Computed properties of Sc7Co2Se2 (Imm2)

The starting structure is a guess, made by putting other elements into another crystal's structure, and relaxing or resizing it with learned potentials.

We optimised the atoms and lattice with plane-wave r2SCAN in our DFT code, keeping the symmetry. We then ran the hybrid HSE06 (our DFT code) on the result. For comparison we relaxed it with PBEsol (our DFT code) and the machine-learned potential MACE-MPA-0.

Computing times, on virtual CPUs of a shared AMD EPYC server
Method | k-points | One run
r2SCAN (our DFT code) | 9×9×9 | 3 min on 4 CPUs
r2SCAN (VASP) | 9×9×9 | not given
PBEsol (our DFT code) | 9×9×9 | 2.2 min on 2 CPUs
r2SCAN (our DFT code, second run) | 9×9×9 | 2.7 min on 2 CPUs
HSE06 (our DFT code) | 9×9×9 | 4.9 min on 16 CPUs
MACE-MPA-0 | n/a | under 1 s on 1 CPU
PBEsol+DMFT (w2dynamics) | 10×10×10 | not given
One run is the wall time to compute the 11-atom cell from scratch, at fixed geometry with those k-points, plus any analysis of its bands, orbitals and charges, which differs between methods. DMFT's k-points and times are for primitive cells, which can have fewer atoms, and one run covers its bands and all the iterations of its loop.

The properties listed below are for a state with no moment on Co. HSE06 tends to make a metal's bands too wide and its moments too large, so a GGA is often nearer to measurement. The density of states is a broadened average over interpolated bands, and can be 20% or more from the value at the Fermi level itself.

The crystal is orthorhombic (Imm2). Its primitive cell in extended XYZ format, in Å:
11
Lattice="3.568 0 0 -1.784 6.9508 4.3106 1.784 -6.9508 4.3106" pbc="T T T"
Sc 0 0 0.016
Sc 3.568 -1.768 5.072
Sc 0 1.768 5.072
Sc 3.568 -4.365 3.242
Sc 0 4.365 3.242
Sc 1.784 1.955 2.054
Sc 1.784 -1.955 2.054
Co 1.784 3.669 4.907
Co 1.784 -3.669 4.907
Se 0 0 2.944
Se 1.784 0 6.426

Formation energy (eV/atom): r2SCAN gives −0.816, PBEsol gives −0.812, MACE-MPA-0 gives −0.772
Volume per atom (Å³): r2SCAN gives 19.44, PBEsol gives 18.76, MACE-MPA-0 gives 19.67
Bulk modulus (GPa): PBEsol gives 89, MACE-MPA-0 gives 81
Density of states within 0.4 eV of E_F (states/eV per atom): r2SCAN gives 0.77, HSE06 gives 0.48, PBEsol gives 0.87
Shear modulus (GPa): PBEsol gives 43, MACE-MPA-0 gives 39
Debye temperature from elasticity (K): PBEsol gives 375, MACE-MPA-0 gives 361

It has no band gap in r2SCAN, and the states at the Fermi level are mainly Sc d. It has none in HSE06 either. Dynamical mean-field theory (PBEsol+DMFT in w2dynamics; U = 7.3 eV and J = 0.88 eV on Co d; a static U of 3 eV on Se p) describes the paramagnet at 600 K. Such results depend on U and J, and some true Mott insulators stay metals. The paramagnet is a Fermi liquid. It has a mass enhancement of 1.1 and no large unscreened d moment.

At 0 K, PBEsol finds no imaginary vibration at the zone centre.